Relaxed structures from a DFT study of gaseous InMeEt; name: ethyl(methyl)indium

They can include metastable forms and fragments. An ion may have rearranged or come apart. Learned potentials proposed many of the starting structures.

The neutral form of InMeEt (3 C, 8 H and 1 In atoms, doublet), relaxed in ωB97X-D3(BJ):
12
pbc="F F F"
In -0.808 -1.009 -1.114
C -0.455 0.941 -2.038
H -1.106 1.116 -2.894
H 0.585 0.987 -2.375
H -0.61 1.728 -1.296
C 0.503 0.047 1.486
C -0.012 -1.277 0.917
H -0.295 0.792 1.559
H 0.924 -0.075 2.491
H 1.286 0.48 0.856
H 0.786 -2.024 0.862
H -0.797 -1.706 1.546

The cation of InMeEt (3 C, 8 H and 1 In atoms, charge +1, singlet), relaxed in ωB97X-D3(BJ):
12
pbc="F F F"
In -0.294 -0.03 -0.824
C -0.604 1.029 -2.596
H -1.516 0.671 -3.077
H 0.245 0.876 -3.264
H -0.704 2.092 -2.37
C 0.659 -0.199 2.068
C 0.03 -1.072 0.974
H 0.025 0.647 2.338
H 0.798 -0.801 2.969
H 1.64 0.184 1.779
H 0.663 -1.928 0.723
H -0.942 -1.469 1.28

The anion of InMeEt (3 C, 8 H and 1 In atoms, charge -1, singlet), relaxed in ωB97X-D3(BJ):
12
pbc="F F F"
In -1.099 0.826 -0.94
C -1.892 -1.313 -1.091
H -2.779 -1.416 -1.727
H -2.146 -1.677 -0.084
H -1.105 -1.973 -1.484
C 1.565 1.322 0.863
C 0.638 0.196 0.405
H 1.008 2.088 1.418
H 2.398 0.999 1.51
H 2.009 1.838 0.003
H 1.204 -0.57 -0.146
H 0.199 -0.32 1.273
